Relaxed structures from a DFT study of the gas-phase silylation Co(acac)2 + SiH4 → Co(SiH3)(acac) + Hacac; Hacac: acetylacetone (enol), acac: acetylacetonate

They can include metastable forms and fragments. Learned potentials proposed many of the starting structures.

A free molecule (5 C, 1 Co, 10 H, 2 O and 1 Si atoms, quartet), relaxed in ωB97X-D3(BJ):
19
pbc="F F F"
Co -1.285 1.145 0.3
C 1.121 -1.752 2.188
H 1.849 -2.48 1.807
H 1.622 -1.054 2.876
H 0.344 -2.276 2.766
C 0.459 -0.962 1.087
O -0.392 -0.094 1.479
C 0.793 -1.223 -0.255
H 1.538 -1.996 -0.443
C 0.215 -0.598 -1.377
C 0.635 -1.016 -2.763
H 1.024 -0.135 -3.298
H 1.397 -1.806 -2.753
H -0.251 -1.365 -3.314
O -0.673 0.319 -1.332
Si -1.973 3.405 0.688
H -0.826 4.363 0.747
H -2.883 3.935 -0.376
H -2.715 3.59 1.975

The products' complex (10 C, 1 Co, 18 H, 4 O and 1 Si atoms, quartet), relaxed in ωB97X-D3(BJ):
34
pbc="F F F"
Co 0.932 0.923 0.611
C 1.969 -2.87 2.213
H 2.192 -2.52 3.232
H 2.711 -3.623 1.915
H 0.969 -3.33 2.237
C 1.941 -1.679 1.283
O 1.082 -0.784 1.578
C 2.827 -1.641 0.191
H 3.505 -2.486 0.073
C 2.897 -0.623 -0.785
C 3.883 -0.762 -1.921
H 4.459 -1.696 -1.873
H 3.337 -0.715 -2.876
H 4.573 0.096 -1.899
O 2.189 0.432 -0.81
C -2.04 0.432 1.706
H -1.335 -0.351 2.029
H -3.046 0.221 2.09
H -1.674 1.383 2.127
C -2.009 0.531 0.211
O -0.897 0.701 -0.367
C -3.211 0.443 -0.558
H -4.163 0.297 -0.048
C -3.194 0.544 -1.933
C -4.421 0.467 -2.783
H -4.313 -0.358 -3.504
H -5.323 0.314 -2.178
H -4.519 1.399 -3.362
O -2.081 0.719 -2.619
Si 1.025 3.03 1.765
H 2.251 3.279 2.592
H -0.106 3.226 2.743
H 0.924 4.239 0.88
H -1.334 0.761 -1.96
